Relaxed structures: P63mc AlN(10-10) on P213 RuGe(100)

3 cells of AlN(10-10) on 2 of RuGe(100), with [0001] along [010]; the film is strained by +4.1% and −2.6% in the plane and −0.6% along its normal. The learned potential PET-MAD placed the film on the substrate, for up to three pairs of terminations. DFT then relaxed up to 6 Å on each side of the interface, with the rest of the substrate held and the rest of the film rigid, and the same atoms of each slab alone.

The interface (42 Al, 40 Ge, 42 N and 40 Ru atoms), relaxed in r2SCAN+rVV10:
164
Lattice="4.8428 0 0 0 9.6857 0 0 0 56" pbc="T T F"
Ge 0.853 3.149 7.379
Ge 0.853 7.992 7.379
Ru 1.576 0.739 7.478
Ru 1.576 5.581 7.478
Ge 3.991 0.745 8.104
Ge 3.991 5.588 8.104
Ru 3.17 3.103 8.363
Ru 3.17 7.946 8.363
Ru 0.627 4.194 9.683
Ru 0.627 9.036 9.683
Ge 1.654 1.68 9.769
Ge 1.654 6.523 9.769
Ge 3.212 4.062 10.631
Ge 3.212 8.905 10.631
Ru 4.229 1.804 10.791
Ru 4.229 6.646 10.791
Ru 1.807 0.633 12.022
Ru 1.807 5.476 12.022
Ge 0.792 3.213 12.206
Ge 0.792 8.056 12.206
Ge 4.051 0.792 13.043
Ge 4.051 5.635 13.043
Ru 3.042 3.042 13.214
Ru 3.042 7.885 13.214
Ru 0.621 4.222 14.456
Ru 0.621 9.065 14.456
Ge 1.629 1.629 14.627
Ge 1.629 6.472 14.627
Ge 3.213 4.051 15.465
Ge 3.213 8.894 15.465
Ru 4.222 1.8 15.636
Ru 4.222 6.643 15.636
Ru 1.8 0.621 16.878
Ru 1.8 5.464 16.878
Ge 0.792 3.213 17.049
Ge 0.792 8.056 17.049
Ge 4.051 0.792 17.886
Ge 4.051 5.635 17.886
Ru 3.042 3.042 18.057
Ru 3.042 7.885 18.057
Ru 0.621 4.222 19.299
Ru 0.621 9.065 19.299
Ge 1.629 1.629 19.47
Ge 1.629 6.472 19.47
Ge 3.213 4.051 20.308
Ge 3.213 8.894 20.308
Ru 4.222 1.8 20.479
Ru 4.222 6.643 20.479
Ru 1.8 0.621 21.721
Ru 1.8 5.464 21.721
Ge 0.792 3.213 21.892
Ge 0.792 8.056 21.892
Ge 4.051 0.792 22.729
Ge 4.051 5.635 22.729
Ru 3.042 3.042 22.9
Ru 3.042 7.885 22.9
Ru 0.621 4.222 24.142
Ru 0.621 9.065 24.142
Ge 1.629 1.629 24.313
Ge 1.629 6.472 24.313
Ge 3.209 4.065 25.149
Ge 3.206 8.894 25.157
Ru 4.221 1.786 25.304
Ru 4.228 6.646 25.305
Ru 1.802 5.486 26.544
Ru 1.801 0.622 26.565
Ge 0.749 3.234 26.722
Ge 0.789 8.036 26.742
Ge 4.099 0.757 27.582
Ru 3.018 3.066 27.601
Ge 4.06 5.637 27.593
Ru 3.065 7.899 27.669
Ru 0.732 4.298 29.007
Ru 0.758 8.948 29.045
Ge 1.55 1.708 29.239
Ge 1.662 6.549 29.266
Ru 4.03 1.826 29.911
Ge 3.179 4.178 29.884
Ge 3.184 9.101 29.892
Ru 4.05 6.574 30.113
Al 0.702 5.043 31.736
Al 0.694 8.307 31.704
N 3.619 8.275 31.79
Al 0.696 1.838 31.945
N 3.655 5.096 31.851
N 3.698 1.827 32.072
N 1.239 0.182 32.684
Al 3.112 0.211 32.721
N 1.25 3.482 32.694
Al 3.125 3.457 32.715
N 1.207 6.685 32.651
Al 3.063 6.687 32.695
Al 0.685 0.203 34.496
N 3.642 0.196 34.53
Al 0.688 3.47 34.501
N 3.645 3.476 34.531
Al 0.677 6.683 34.468
N 3.632 6.688 34.493
N 1.218 1.836 35.341
Al 3.113 1.838 35.357
N 1.216 5.082 35.352
Al 3.104 5.079 35.369
N 1.215 8.282 35.353
Al 3.101 8.285 35.374
Al 0.685 1.839 37.162
N 3.638 1.838 37.175
Al 0.685 5.067 37.162
N 3.638 5.067 37.175
Al 0.685 8.296 37.162
N 3.638 8.295 37.175
N 1.216 0.225 38.023
Al 3.106 0.224 38.036
N 1.216 3.453 38.023
Al 3.106 3.453 38.036
N 1.216 6.682 38.023
Al 3.106 6.681 38.036
Al 0.685 0.224 39.833
N 3.638 0.224 39.846
Al 0.685 3.453 39.833
N 3.638 3.452 39.846
Al 0.685 6.681 39.833
N 3.638 6.681 39.846
N 1.216 1.839 40.693
Al 3.106 1.838 40.706
N 1.216 5.067 40.693
Al 3.106 5.067 40.706
N 1.216 8.296 40.693
Al 3.106 8.296 40.706
Al 0.685 1.839 42.504
N 3.638 1.838 42.517
Al 0.685 5.067 42.504
N 3.638 5.067 42.517
Al 0.685 8.296 42.504
N 3.638 8.295 42.517
N 1.216 0.225 43.364
Al 3.106 0.224 43.377
N 1.216 3.453 43.364
Al 3.106 3.453 43.377
N 1.216 6.682 43.364
Al 3.106 6.681 43.377
Al 0.698 0.224 45.182
N 3.645 0.223 45.191
Al 0.698 3.453 45.182
N 3.645 3.452 45.191
Al 0.698 6.681 45.182
N 3.645 6.68 45.191
N 1.217 1.839 46.025
Al 3.098 1.838 46.003
N 1.217 5.067 46.025
Al 3.098 5.066 46.003
N 1.217 8.296 46.025
Al 3.098 8.295 46.003
Al 0.713 1.839 47.912
N 3.662 1.837 47.861
Al 0.713 5.067 47.912
N 3.662 5.066 47.861
Al 0.713 8.296 47.912
N 3.662 8.294 47.861
Al 2.998 0.223 48.463
Al 2.998 3.452 48.463
Al 2.998 6.68 48.463
N 1.236 0.224 48.644
N 1.236 3.453 48.644
N 1.236 6.681 48.644

The strained slab of P63mc AlN(10-10) alone (42 Al and 42 N atoms), relaxed in r2SCAN+rVV10:
84
Lattice="4.8428 0 0 0 9.6857 0 0 0 30.24" pbc="T T F"
N 3.666 1.839 6.748
N 3.666 5.067 6.748
N 3.666 8.296 6.748
Al 0.585 1.839 6.925
Al 0.585 5.067 6.925
Al 0.585 8.296 6.925
N 1.25 0.224 7.534
Al 3.141 0.224 7.474
N 1.25 3.453 7.534
Al 3.141 3.453 7.474
N 1.25 6.681 7.534
Al 3.141 6.681 7.474
Al 0.682 0.224 9.381
N 3.645 0.225 9.364
Al 0.682 3.453 9.381
N 3.646 3.453 9.364
Al 0.682 6.682 9.381
N 3.645 6.681 9.364
N 1.228 1.839 10.199
Al 3.124 1.839 10.202
N 1.228 5.067 10.199
Al 3.124 5.067 10.202
N 1.228 8.296 10.199
Al 3.124 8.296 10.202
Al 0.691 1.839 12.013
N 3.644 1.839 12.026
Al 0.691 5.068 12.013
N 3.644 5.067 12.026
Al 0.691 8.296 12.013
N 3.644 8.296 12.026
N 1.222 0.225 12.873
Al 3.112 0.225 12.886
N 1.222 3.454 12.873
Al 3.112 3.453 12.886
N 1.222 6.682 12.873
Al 3.112 6.682 12.886
Al 0.691 0.225 14.684
N 3.644 0.224 14.697
Al 0.691 3.453 14.684
N 3.644 3.453 14.697
Al 0.691 6.682 14.684
N 3.644 6.681 14.697
N 1.222 1.839 15.544
N 1.222 5.068 15.544
N 1.222 8.296 15.544
Al 3.112 1.839 15.557
Al 3.112 5.067 15.557
Al 3.112 8.296 15.557
Al 0.691 1.839 17.355
N 3.644 1.839 17.367
Al 0.691 5.068 17.355
N 3.644 5.067 17.367
Al 0.691 8.296 17.355
N 3.644 8.296 17.367
N 1.222 0.225 18.215
Al 3.112 0.225 18.228
N 1.222 3.454 18.215
Al 3.112 3.453 18.228
N 1.222 6.682 18.215
Al 3.112 6.682 18.228
Al 0.704 0.224 20.032
N 3.651 0.224 20.042
Al 0.704 3.453 20.032
N 3.651 3.452 20.042
Al 0.704 6.681 20.032
N 3.651 6.681 20.042
N 1.223 1.839 20.876
Al 3.103 1.838 20.853
N 1.223 5.067 20.876
Al 3.103 5.067 20.853
N 1.223 8.296 20.876
Al 3.103 8.295 20.853
N 3.668 1.837 22.712
N 3.668 5.066 22.712
N 3.668 8.294 22.712
Al 0.719 1.839 22.762
Al 0.719 5.068 22.762
Al 0.719 8.296 22.762
Al 3.004 0.223 23.314
Al 3.004 3.452 23.314
Al 3.004 6.681 23.314
N 1.242 0.225 23.495
N 1.242 3.453 23.495
N 1.242 6.682 23.495
